Relaxed structures: Pm-3m BaSnO3(100) on I41/amd ZrSiO4(110)

5 cells of BaSnO3(100) on 3 of ZrSiO4(110), with [011] along [001]; the film is strained by +2.7% and −3.9% in the plane and +0.7% along its normal. The learned potential PET-MAD placed the film on the substrate, for up to three pairs of terminations. DFT then relaxed up to 6 Å on each side of the interface, with the rest of the substrate held and the rest of the film rigid, and the same atoms of each slab alone.

The interface (25 Ba, 171 O, 24 Si, 25 Sn and 24 Zr atoms), relaxed in r2SCAN+rVV10:
269
Lattice="3.233 5.0422 0 -13.4123 5.0422 0 0 0 51.84" pbc="T T F"
O -1.353 1.093 6.569
O -6.497 3.938 6.555
O -0.949 3.938 6.555
O -9.217 6.136 6.569
O -3.668 6.136 6.569
O -8.813 8.98 6.555
Si -1.158 2.52 7.357
Si -9.021 7.562 7.357
Si -3.473 7.562 7.357
Zr -10.641 5.04 7.6
Zr -5.092 5.04 7.6
Zr 0.456 5.04 7.6
O -2.511 2.237 8.3
O -5.364 2.816 8.314
O 0.185 2.816 8.314
O -10.375 7.279 8.3
O -4.826 7.279 8.3
O -7.679 7.858 8.314
O -9.194 4.628 9.009
O -3.645 4.628 9.009
O 1.903 4.628 9.009
O -12.091 5.46 9
O -6.543 5.46 9
O -0.994 5.46 9
Zr -3.932 2.522 9.829
Zr 1.616 2.522 9.829
Zr -6.248 7.564 9.829
Si -0.001 0.001 9.857
Si -7.865 5.043 9.857
Si -2.317 5.043 9.857
O -0.136 1.362 10.717
O -7.724 3.679 10.712
O -2.176 3.679 10.712
O -8 6.404 10.717
O -2.451 6.404 10.717
O -10.04 8.722 10.712
O -2.912 1.364 11.309
O -4.95 3.677 11.312
O 0.598 3.677 11.312
O -10.776 6.407 11.309
O -5.228 6.407 11.309
O -7.266 8.719 11.312
Zr -6.706 2.521 12.177
Zr -1.158 2.521 12.177
Si -10.638 5.042 12.177
Si -5.09 5.042 12.177
Si 0.459 5.042 12.177
Zr -9.022 7.563 12.177
O -11.942 4.604 13.038
O -6.394 4.604 13.038
O -0.846 4.604 13.038
O -9.334 5.481 13.038
O -3.785 5.481 13.038
O 1.763 5.481 13.038
O -5.236 2.083 13.651
O 0.312 2.083 13.651
O -2.628 2.959 13.651
O -7.552 7.125 13.651
O -10.492 8.002 13.651
O -4.943 8.002 13.651
Zr 0 0 14.512
Si -3.932 2.521 14.512
Si 1.616 2.521 14.512
Zr -7.864 5.042 14.512
Zr -2.316 5.042 14.512
Si -6.247 7.563 14.512
O -9.626 3.889 15.374
O -4.078 3.889 15.374
O 1.471 3.889 15.374
O -11.65 6.195 15.374
O -6.102 6.195 15.374
O -0.553 6.195 15.374
O -1.012 1.153 15.987
O -6.852 3.889 15.987
O -1.304 3.889 15.987
O -8.876 6.195 15.987
O -3.327 6.195 15.987
O -9.168 8.932 15.987
Si -6.706 2.521 16.848
Si -1.158 2.521 16.848
Zr -10.638 5.042 16.848
Zr -5.09 5.042 16.848
Zr 0.459 5.042 16.848
Si -9.022 7.563 16.848
O -2.462 2.083 17.709
O -5.402 2.959 17.709
O 0.147 2.959 17.709
O -10.326 7.125 17.709
O -4.777 7.125 17.709
O -7.717 8.002 17.709
O -9.168 4.604 18.322
O -3.62 4.604 18.322
O 1.929 4.604 18.322
O -12.108 5.481 18.322
O -6.56 5.481 18.322
O -1.011 5.481 18.322
Si 0 0 19.183
Zr -3.932 2.521 19.183
Zr 1.616 2.521 19.183
Si -7.864 5.042 19.183
Si -2.316 5.042 19.183
Zr -6.247 7.563 19.183
O -0.16 1.387 20
O -7.714 3.665 20.016
O -2.179 3.674 20.032
O -2.453 6.408 20.038
O -8.014 6.405 20.057
O -10.039 8.728 20.081
O 0.57 3.721 20.58
O -5.222 6.4 20.633
O -2.962 1.392 20.69
O -4.912 3.672 20.668
O -10.792 6.4 20.734
O -7.266 8.72 20.704
Zr -6.695 2.547 21.492
Zr -1.17 2.517 21.462
Si -5.091 5.047 21.524
Si 0.438 5.041 21.505
Si -10.624 5.029 21.607
Zr -9.007 7.526 21.566
O -6.408 4.605 22.344
O 1.79 5.466 22.306
O -0.856 4.574 22.372
O -3.776 5.481 22.378
O -11.934 4.567 22.492
O -9.312 5.464 22.468
O 0.362 2.105 22.737
O -4.883 7.986 22.907
O -5.265 2.043 23.031
O -7.529 7.194 23.042
O -2.561 2.943 23.089
O -10.438 7.875 23.178
Si 1.454 2.639 23.8
Zr 3.145 4.945 23.835
Zr -2.334 5.022 23.827
Si -6.11 7.458 23.803
Si -3.93 2.48 23.851
Zr -7.778 5.13 24.013
O 1.381 4.08 24.489
O -4.184 3.919 24.574
O -5.972 6.053 24.556
O -0.501 6.085 24.581
O -12.311 6.446 24.824
O -9.249 3.673 24.866
O -8.687 6.13 25.487
O -2.336 4.96 25.946
O -9.657 9.427 25.998
O -6.749 3.999 26.15
Sn -4.659 4.332 26.516
Sn -0.338 5.498 26.561
O -1.61 1.047 26.689
Sn 0.385 1.521 26.731
Sn -9.182 7.602 26.663
Sn -5.285 8.168 26.68
O -4.18 2.422 26.927
O -0.059 3.492 26.886
O -4.738 6.291 26.965
O -11.052 6.91 27.103
O -7.218 8.01 27.152
Ba -2.107 2.937 28.632
O 0.25 1.212 28.746
O -8.266 3.614 28.665
Ba 1.869 3.978 28.733
O -4.519 4.362 28.686
O -0.528 5.438 28.692
Ba -2.797 6.897 28.739
Ba -10.756 4.965 28.847
Ba -6.817 5.918 28.787
O -9.157 7.489 28.753
O -4.84 6.441 30.74
O -1.724 0.901 30.798
Sn 0.262 1.409 30.801
O -4.078 2.405 30.825
Sn -8.407 3.419 30.792
O -0.104 3.419 30.756
O -6.434 3.908 30.833
Sn -4.447 4.41 30.77
O -2.473 4.945 30.774
O -8.8 5.441 30.804
Sn -0.475 5.438 30.774
O -11.162 6.977 30.82
Sn -9.169 7.473 30.802
O -7.152 7.945 30.784
O -9.5 9.484 30.856
O 0.271 1.404 32.858
Ba -2.088 2.917 32.858
O -8.423 3.421 32.858
Ba 1.888 3.925 32.858
O -4.447 4.429 32.858
Ba -10.782 4.933 32.858
O -0.472 5.438 32.858
Ba -6.806 5.942 32.858
Ba -2.831 6.95 32.858
O -9.166 7.455 32.858
O -1.717 0.9 34.933
Sn 0.271 1.404 34.933
O -4.076 2.412 34.933
Sn -8.423 3.421 34.933
O -0.1 3.421 34.933
O -6.435 3.925 34.933
Sn -4.447 4.429 34.933
O -2.459 4.933 34.933
O -8.794 5.438 34.933
Sn -0.472 5.438 34.933
O -4.819 6.446 34.933
O -11.153 6.95 34.933
Sn -9.166 7.455 34.933
O -7.178 7.959 34.933
O -9.537 9.471 34.933
O 0.271 1.404 37.008
Ba -2.088 2.917 37.008
O -8.423 3.421 37.008
Ba 1.888 3.925 37.008
O -4.447 4.429 37.008
Ba -10.782 4.933 37.008
O -0.472 5.438 37.008
Ba -6.806 5.942 37.008
Ba -2.831 6.95 37.008
O -9.166 7.455 37.008
O -1.717 0.9 39.083
Sn 0.271 1.404 39.083
O -4.076 2.412 39.083
Sn -8.423 3.421 39.083
O -0.1 3.421 39.083
O -6.435 3.925 39.083
Sn -4.447 4.429 39.083
O -2.459 4.933 39.083
O -8.794 5.438 39.083
Sn -0.472 5.438 39.083
O -4.819 6.446 39.083
O -11.153 6.95 39.083
Sn -9.166 7.455 39.083
O -7.178 7.959 39.083
O -9.537 9.471 39.083
Ba -2.091 2.912 41.127
Ba 1.885 3.921 41.127
Ba -10.785 4.929 41.127
Ba -6.809 5.938 41.127
Ba -2.833 6.946 41.127
O 0.271 1.405 41.155
O -8.423 3.422 41.155
O -4.447 4.43 41.155
O -0.472 5.439 41.155
O -9.166 7.455 41.155
O -1.717 0.898 43.214
Sn 0.272 1.402 43.234
O -4.077 2.409 43.214
Sn -8.422 3.419 43.234
O -0.101 3.418 43.214
O -6.435 3.924 43.214
Sn -4.446 4.428 43.234
O -2.459 4.932 43.214
O -8.795 5.435 43.214
Sn -0.47 5.436 43.234
O -4.82 6.443 43.214
O -11.153 6.949 43.214
Sn -9.164 7.453 43.234
O -7.178 7.957 43.214
O -9.538 9.468 43.214
Ba -2.088 2.915 45.17
Ba 1.888 3.923 45.17
Ba -10.782 4.932 45.17
Ba -6.806 5.94 45.17
Ba -2.83 6.949 45.17
O 0.267 1.399 45.282
O -8.427 3.416 45.282
O -4.452 4.425 45.282
O -0.476 5.433 45.282
O -9.17 7.45 45.282

The strained slab of Pm-3m BaSnO3(100) alone (25 Ba, 75 O and 25 Sn atoms), relaxed in r2SCAN+rVV10:
125
Lattice="3.233 5.0422 0 -13.4123 5.0422 0 0 0 32" pbc="T T F"
O -1.72 0.898 6.704
Sn 0.268 1.403 6.723
O -4.079 2.411 6.704
Sn -8.426 3.419 6.723
O -0.104 3.419 6.704
O -6.439 3.924 6.704
Sn -4.451 4.428 6.723
O -2.463 4.932 6.704
O -8.798 5.436 6.704
Sn -0.475 5.436 6.723
O -4.822 6.445 6.704
O -11.157 6.949 6.704
Sn -9.169 7.453 6.723
O -7.181 7.957 6.704
O -9.54 9.47 6.704
Ba -2.092 2.915 8.708
Ba 1.884 3.924 8.708
Ba -10.786 4.932 8.708
Ba -6.81 5.941 8.708
Ba -2.834 6.949 8.708
O 0.268 1.403 8.75
O -8.426 3.42 8.75
O -4.451 4.428 8.75
O -0.475 5.437 8.75
O -9.169 7.454 8.75
O -1.72 0.899 10.815
Sn 0.268 1.403 10.822
O -4.079 2.412 10.815
Sn -8.426 3.42 10.822
O -0.103 3.42 10.815
O -6.439 3.925 10.815
Sn -4.451 4.429 10.822
O -2.463 4.933 10.815
O -8.797 5.437 10.815
Sn -0.475 5.437 10.822
O -4.822 6.446 10.815
O -11.157 6.95 10.815
Sn -9.169 7.454 10.822
O -7.181 7.958 10.815
O -9.54 9.471 10.815
O 0.268 1.404 12.885
Ba -2.091 2.917 12.885
O -8.426 3.421 12.885
Ba 1.884 3.925 12.885
O -4.45 4.429 12.885
Ba -10.785 4.934 12.885
O -0.475 5.438 12.885
Ba -6.81 5.942 12.885
Ba -2.834 6.95 12.885
O -9.169 7.455 12.885
O -1.72 0.9 14.96
Sn 0.268 1.404 14.96
O -4.079 2.412 14.96
Sn -8.426 3.421 14.96
O -0.103 3.421 14.96
O -6.438 3.925 14.96
Sn -4.45 4.429 14.96
O -2.463 4.934 14.96
O -8.797 5.438 14.96
Sn -0.475 5.438 14.96
O -4.822 6.446 14.96
O -11.157 6.95 14.96
Sn -9.169 7.455 14.96
O -7.181 7.959 14.96
O -9.54 9.472 14.96
O 0.268 1.404 17.035
Ba -2.091 2.917 17.035
O -8.426 3.421 17.035
Ba 1.884 3.925 17.035
O -4.45 4.429 17.035
Ba -10.785 4.934 17.035
O -0.475 5.438 17.035
Ba -6.81 5.942 17.035
Ba -2.834 6.95 17.035
O -9.169 7.455 17.035
O -1.72 0.9 19.11
Sn 0.268 1.404 19.11
O -4.079 2.412 19.11
Sn -8.426 3.421 19.11
O -0.103 3.421 19.11
O -6.438 3.925 19.11
Sn -4.45 4.429 19.11
O -2.463 4.934 19.11
O -8.797 5.438 19.11
Sn -0.475 5.438 19.11
O -4.822 6.446 19.11
O -11.157 6.95 19.11
Sn -9.169 7.455 19.11
O -7.181 7.959 19.11
O -9.54 9.472 19.11
O 0.268 1.405 21.182
Ba -2.094 2.912 21.154
O -8.426 3.422 21.182
Ba 1.882 3.921 21.154
O -4.451 4.43 21.182
Ba -10.788 4.929 21.154
O -0.475 5.439 21.182
Ba -6.812 5.938 21.154
Ba -2.836 6.946 21.154
O -9.169 7.456 21.182
O -1.72 0.898 23.241
O -4.08 2.409 23.241
O -0.104 3.418 23.241
O -6.438 3.924 23.241
O -2.462 4.932 23.241
O -8.798 5.435 23.241
O -4.823 6.443 23.241
O -11.156 6.949 23.241
O -7.181 7.957 23.241
O -9.541 9.469 23.241
Sn 0.269 1.402 23.261
Sn -8.425 3.419 23.261
Sn -4.449 4.428 23.261
Sn -0.474 5.436 23.261
Sn -9.168 7.453 23.261
Ba -2.091 2.915 25.197
Ba 1.885 3.923 25.197
Ba -10.785 4.932 25.197
Ba -6.809 5.94 25.197
Ba -2.834 6.949 25.197
O 0.263 1.399 25.309
O -8.431 3.416 25.309
O -4.455 4.425 25.309
O -0.479 5.433 25.309
O -9.173 7.45 25.309

The interface (25 Ba, 171 O, 24 Si, 25 Sn and 24 Zr atoms), relaxed in r2SCAN+rVV10:
269
Lattice="3.233 5.0422 0 -13.4123 5.0422 0 0 0 53.76" pbc="T T F"
O -6.497 3.938 7.138
O -0.949 3.938 7.138
O -8.813 8.98 7.138
O -1.353 1.093 7.152
O -9.217 6.136 7.152
O -3.668 6.136 7.152
Si -1.158 2.52 7.941
Si -9.021 7.562 7.941
Si -3.473 7.562 7.941
Zr -10.641 5.04 8.184
Zr -5.092 5.04 8.184
Zr 0.456 5.04 8.184
O -2.511 2.237 8.883
O -5.364 2.816 8.897
O 0.185 2.816 8.897
O -10.375 7.279 8.883
O -4.826 7.279 8.883
O -7.679 7.858 8.897
O -9.194 4.628 9.593
O -3.645 4.628 9.593
O 1.903 4.628 9.593
O -12.091 5.46 9.584
O -6.543 5.46 9.584
O -0.994 5.46 9.584
Si -0.001 0.001 10.44
Zr -3.932 2.522 10.412
Zr 1.616 2.522 10.412
Si -7.865 5.043 10.44
Si -2.317 5.043 10.44
Zr -6.248 7.564 10.412
O -0.136 1.362 11.3
O -7.724 3.679 11.295
O -2.176 3.679 11.295
O -8 6.404 11.3
O -2.451 6.404 11.3
O -10.04 8.722 11.295
O -2.912 1.364 11.893
O -4.95 3.677 11.895
O 0.598 3.677 11.895
O -10.776 6.407 11.893
O -5.228 6.407 11.893
O -7.266 8.719 11.895
Zr -6.706 2.521 12.76
Zr -1.158 2.521 12.76
Si -10.638 5.042 12.76
Si -5.09 5.042 12.76
Si 0.459 5.042 12.76
Zr -9.022 7.563 12.76
O -11.942 4.604 13.622
O -6.394 4.604 13.622
O -0.846 4.604 13.622
O -9.334 5.481 13.622
O -3.785 5.481 13.622
O 1.763 5.481 13.622
O -5.236 2.083 14.234
O 0.312 2.083 14.234
O -2.628 2.959 14.234
O -7.552 7.125 14.234
O -10.492 8.002 14.234
O -4.943 8.002 14.234
Zr 0 0 15.096
Si -3.932 2.521 15.096
Si 1.616 2.521 15.096
Zr -7.864 5.042 15.096
Zr -2.316 5.042 15.096
Si -6.247 7.563 15.096
O -9.626 3.889 15.957
O -4.078 3.889 15.957
O 1.471 3.889 15.957
O -11.65 6.195 15.957
O -6.102 6.195 15.957
O -0.553 6.195 15.957
O -1.012 1.153 16.57
O -6.852 3.889 16.57
O -1.304 3.889 16.57
O -8.876 6.195 16.57
O -3.327 6.195 16.57
O -9.168 8.932 16.57
Si -6.706 2.521 17.431
Si -1.158 2.521 17.431
Zr -10.638 5.042 17.431
Zr -5.09 5.042 17.431
Zr 0.459 5.042 17.431
Si -9.022 7.563 17.431
O -2.462 2.083 18.293
O -5.402 2.959 18.293
O 0.147 2.959 18.293
O -10.326 7.125 18.293
O -4.777 7.125 18.293
O -7.717 8.002 18.293
O -9.168 4.604 18.905
O -3.62 4.604 18.905
O 1.929 4.604 18.905
O -12.108 5.481 18.905
O -6.56 5.481 18.905
O -1.011 5.481 18.905
Si 0 0 19.767
Zr -3.932 2.521 19.767
Zr 1.616 2.521 19.767
Si -7.864 5.042 19.767
Si -2.316 5.042 19.767
Zr -6.247 7.563 19.767
O -0.15 1.36 20.64
O -7.705 3.671 20.632
O -2.172 3.68 20.645
O -7.981 6.4 20.644
O -2.456 6.406 20.645
O -10.033 8.709 20.596
O -2.905 1.355 21.233
O -10.768 6.392 21.176
O -5.215 6.401 21.241
O -7.23 8.723 21.223
O -4.944 3.671 21.252
O 0.628 3.67 21.265
Zr -1.12 2.49 22.131
Si -10.689 5.05 22.075
Si -5.09 5.039 22.094
Si 0.498 5.045 22.107
Zr -9.027 7.626 22.098
Zr -3.478 7.563 22.085
O -11.989 4.622 22.912
O -6.419 4.611 22.947
O -0.853 4.622 22.934
O -9.331 5.444 22.918
O -3.772 5.468 22.964
O 1.735 5.507 23.036
O -10.468 7.84 23.464
O -2.61 2.897 23.616
O -4.911 7.834 23.649
O -5.284 2.239 23.663
O 0.291 2.209 23.666
O -7.59 7.207 23.657
Zr -7.946 5.014 24.274
Zr -2.26 5.055 24.294
Si -11.671 7.444 24.458
Si -3.928 2.585 24.569
Si -6.248 7.475 24.582
Zr -0.124 0.204 24.685
O -11.605 6.021 25.234
O -9.297 3.833 25.44
O -3.692 3.997 25.415
O -6.48 6.044 25.4
O -0.846 6.205 25.396
O 1.839 3.679 25.458
O -0.62 1.053 26.289
Ba 1.302 2.451 27.734
Ba -2.699 1.529 27.816
Ba -7.643 8.61 27.812
O -0.957 4.104 27.928
O -9.481 6 27.891
O -4.953 2.992 28
Ba -7.125 4.59 27.998
Ba -3.305 5.522 28.005
O -5.523 7.144 28.01
O -0.529 1.957 29.848
O 1.155 4.556 29.823
O -11.627 5.526 29.755
O -9.936 8.155 29.753
Sn -0.896 4.034 29.921
Sn -9.564 6.106 29.882
Sn -4.867 3.02 30.004
O -2.876 3.528 30.039
O -5.221 5.063 30.022
O -7.578 6.605 30.027
Sn -5.579 7.097 30.014
O -9.22 4.083 30.058
Sn 3.086 5.043 30.097
O -1.26 6.04 30.1
O -3.612 7.593 30.141
Ba -2.538 1.55 32.042
O -0.811 3.982 32.021
Ba -7.212 4.571 32.048
O -9.65 6.14 32
Ba -7.912 8.572 32.039
Ba 1.475 2.534 32.065
O -4.828 3.06 32.084
O 3.11 5.043 32.083
Ba -3.24 5.551 32.057
O -5.626 7.07 32.084
O -0.508 2.034 34.124
Sn -4.855 3.042 34.124
O -2.867 3.547 34.124
O -9.202 4.051 34.124
Sn -0.879 4.051 34.124
O 1.108 4.555 34.124
O -5.226 5.059 34.124
Sn 3.096 5.059 34.124
O -11.561 5.564 34.124
Sn -9.573 6.068 34.124
O -1.251 6.068 34.124
O -7.586 6.572 34.124
Sn -5.598 7.076 34.124
O -3.61 7.58 34.124
O -9.945 8.085 34.124
Ba -2.496 1.53 36.199
Ba 1.48 2.538 36.199
O -4.855 3.042 36.199
O -0.879 4.051 36.199
Ba -7.214 4.555 36.199
O 3.096 5.059 36.199
Ba -3.239 5.564 36.199
O -9.573 6.068 36.199
O -5.598 7.076 36.199
Ba -7.957 8.589 36.199
O -0.508 2.034 38.274
Sn -4.855 3.042 38.274
O -2.867 3.547 38.274
O -9.202 4.051 38.274
Sn -0.879 4.051 38.274
O 1.108 4.555 38.274
O -5.226 5.059 38.274
Sn 3.096 5.059 38.274
O -11.561 5.564 38.274
Sn -9.573 6.068 38.274
O -1.251 6.068 38.274
O -7.586 6.572 38.274
Sn -5.598 7.076 38.274
O -3.61 7.58 38.274
O -9.945 8.085 38.274
Ba -2.496 1.53 40.349
Ba 1.48 2.538 40.349
O -4.855 3.042 40.349
O -0.879 4.051 40.349
Ba -7.214 4.555 40.349
O 3.096 5.059 40.349
Ba -3.239 5.564 40.349
O -9.573 6.068 40.349
O -5.598 7.076 40.349
Ba -7.957 8.589 40.349
O -0.507 2.033 42.416
Sn -4.856 3.04 42.413
O -2.867 3.546 42.418
O -9.2 4.05 42.416
Sn -0.88 4.048 42.413
O 1.109 4.554 42.418
O -5.225 5.058 42.416
Sn 3.096 5.057 42.413
O -11.561 5.563 42.418
Sn -9.574 6.065 42.413
O -1.249 6.067 42.416
O -7.585 6.571 42.418
Sn -5.598 7.074 42.413
O -3.61 7.58 42.418
O -9.943 8.084 42.416
Ba -2.499 1.524 44.533
Ba 1.477 2.533 44.533
O -4.856 3.041 44.485
O -0.88 4.049 44.485
Ba -7.217 4.55 44.533
O 3.096 5.057 44.485
Ba -3.241 5.558 44.533
O -9.574 6.066 44.485
O -5.598 7.074 44.485
Ba -7.96 8.583 44.533
O -0.507 2.03 46.547
Sn -4.858 3.038 46.523
O -2.87 3.542 46.545
O -9.201 4.047 46.547
Sn -0.882 4.047 46.523
O 1.106 4.55 46.545
O -5.226 5.055 46.547
Sn 3.094 5.055 46.523
O -11.564 5.559 46.545
Sn -9.576 6.064 46.523
O -1.25 6.064 46.547
O -7.588 6.567 46.545
Sn -5.601 7.072 46.523
O -3.613 7.576 46.545
O -9.944 8.081 46.547

The strained slab of Pm-3m BaSnO3(100) alone (25 Ba, 75 O and 25 Sn atoms), relaxed in r2SCAN+rVV10:
125
Lattice="3.233 5.0422 0 -13.4123 5.0422 0 0 0 32" pbc="T T F"
O -4.729 3.014 6.691
O -0.754 4.023 6.691
O 3.222 5.031 6.691
O -9.448 6.04 6.691
O -5.472 7.048 6.691
Ba -2.369 1.502 6.809
Ba 1.606 2.51 6.809
Ba -7.088 4.527 6.809
Ba -3.112 5.536 6.809
Ba -7.83 8.561 6.809
Sn -4.729 3.015 8.734
Sn -0.753 4.023 8.734
Sn 3.223 5.031 8.734
Sn -9.447 6.04 8.734
Sn -5.472 7.048 8.734
O -0.382 2.006 8.76
O -2.741 3.519 8.76
O -9.075 4.023 8.76
O 1.235 4.527 8.76
O -5.1 5.031 8.76
O -11.435 5.536 8.76
O -1.124 6.04 8.76
O -7.459 6.544 8.76
O -3.484 7.553 8.76
O -9.818 8.057 8.76
Ba -2.37 1.502 10.838
Ba 1.606 2.51 10.838
O -4.728 3.015 10.82
O -0.753 4.024 10.82
Ba -7.088 4.527 10.838
O 3.223 5.032 10.82
Ba -3.112 5.536 10.838
O -9.447 6.041 10.82
O -5.471 7.049 10.82
Ba -7.831 8.561 10.838
O -0.381 2.007 12.887
Sn -4.728 3.016 12.887
O -2.74 3.52 12.887
O -9.075 4.024 12.887
Sn -0.753 4.024 12.887
O 1.235 4.528 12.887
O -5.1 5.033 12.887
Sn 3.223 5.033 12.887
O -11.434 5.537 12.887
Sn -9.447 6.041 12.887
O -1.124 6.041 12.887
O -7.459 6.545 12.887
Sn -5.471 7.05 12.887
O -3.483 7.554 12.887
O -9.818 8.058 12.887
Ba -2.369 1.503 14.963
Ba 1.607 2.511 14.963
O -4.728 3.016 14.963
O -0.753 4.024 14.963
Ba -7.087 4.528 14.963
O 3.223 5.033 14.963
Ba -3.112 5.537 14.963
O -9.447 6.041 14.963
O -5.471 7.05 14.963
Ba -7.83 8.562 14.963
O -0.381 2.007 17.038
Sn -4.728 3.016 17.038
O -2.74 3.52 17.038
O -9.075 4.024 17.038
Sn -0.753 4.024 17.038
O 1.235 4.528 17.038
O -5.1 5.033 17.038
Sn 3.223 5.033 17.038
O -11.434 5.537 17.038
Sn -9.447 6.041 17.038
O -1.124 6.041 17.038
O -7.459 6.545 17.038
Sn -5.471 7.05 17.038
O -3.483 7.554 17.038
O -9.818 8.058 17.038
Ba -2.369 1.503 19.113
Ba 1.607 2.511 19.113
O -4.728 3.016 19.113
O -0.753 4.024 19.113
Ba -7.087 4.528 19.113
O 3.223 5.033 19.113
Ba -3.112 5.537 19.113
O -9.447 6.041 19.113
O -5.471 7.05 19.113
Ba -7.83 8.562 19.113
O -0.38 2.006 21.18
Sn -4.729 3.013 21.176
O -2.74 3.519 21.181
O -9.074 4.023 21.18
Sn -0.753 4.022 21.176
O 1.235 4.527 21.181
O -5.098 5.032 21.18
Sn 3.222 5.03 21.176
O -11.434 5.536 21.181
Sn -9.447 6.039 21.176
O -1.122 6.04 21.18
O -7.459 6.544 21.181
Sn -5.471 7.047 21.176
O -3.483 7.553 21.181
O -9.816 8.057 21.18
O -4.729 3.014 23.249
O -0.753 4.022 23.249
O 3.222 5.031 23.249
O -9.447 6.039 23.249
O -5.472 7.048 23.249
Ba -2.372 1.498 23.297
Ba 1.604 2.506 23.297
Ba -7.09 4.523 23.297
Ba -3.114 5.531 23.297
Ba -7.833 8.557 23.297
O -0.38 2.003 25.311
Sn -4.731 3.012 25.286
O -2.743 3.515 25.309
O -9.074 4.02 25.311
Sn -0.755 4.02 25.286
O 1.232 4.524 25.309
O -5.099 5.029 25.311
Sn 3.22 5.029 25.286
O -11.437 5.532 25.309
Sn -9.449 6.037 25.286
O -1.123 6.037 25.311
O -7.462 6.541 25.309
Sn -5.474 7.045 25.286
O -3.486 7.549 25.309
O -9.817 8.054 25.311
